Relaxed crystal structures

RbNiO3 (P63/mmc), relaxed in r2SCAN:
{"group": "P6_3/mmc", "cell": {"a": 5.989, "c": 4.821}, "sites": [["Rb", "2d", "1/3", "2/3", 0.75], ["Ni", "2a", 0, 0, 0], ["O", "6h", 0.1336, 0.2672, 0.25]]}

CaNiO3 (P63/mmc), relaxed in r2SCAN:
{"group": "P6_3/mmc", "cell": {"a": 5.164, "c": 4.721}, "sites": [["Ca", "2d", "1/3", "2/3", 0.75], ["Ni", "2a", 0, 0, 0], ["O", "6h", 0.1593, 0.3186, 0.25]]}

SrCaNi2O6 (P3m1), relaxed in r2SCAN:
{"group": "P3m1", "cell": {"a": 5.305, "c": 4.783}, "sites": [["Ca", "1b", "1/3", "2/3", 0.82], ["Sr", "1c", "2/3", "1/3", 0.2816], ["Ni", "1a", 0, 0, -0.0481], ["Ni", "1a", 0, 0, 0.4527], ["O", "3d", 0.155, 0.31, 0.197], ["O", "3d", 0.8458, 0.6916, 0.7016]]}

NaLaNi2O6 (P3m1), relaxed in r2SCAN:
{"group": "P3m1", "cell": {"a": 5.286, "c": 4.781}, "sites": [["Na", "1b", "1/3", "2/3", 0.8], ["La", "1c", "2/3", "1/3", 0.299], ["Ni", "1a", 0, 0, -0.06], ["Ni", "1a", 0, 0, 0.4434], ["O", "3d", 0.1538, 0.3076, 0.1904], ["O", "3d", 0.8443, 0.6886, 0.6873]]}

CaNiO3 (P63mc), no spin, relaxed in r2SCAN:
{"group": "P6_3mc", "cell": {"a": 5.204, "c": 4.785}, "sites": [["Ca", "2b", "1/3", "2/3", 0.87], ["Ni", "2a", 0, 0, 0.0036], ["O", "6c", 0.1568, 0.3136, 0.2497]]}

SrNiO3 (P6322), no spin, relaxed in r2SCAN:
{"group": "P6_322", "cell": {"a": 5.689, "c": 4.897}, "sites": [["Sr", "2c", "1/3", "2/3", 0.25], ["Ni", "2b", 0, 0, 0.25], ["O", "6g", 0.2486, 0, 0]]}
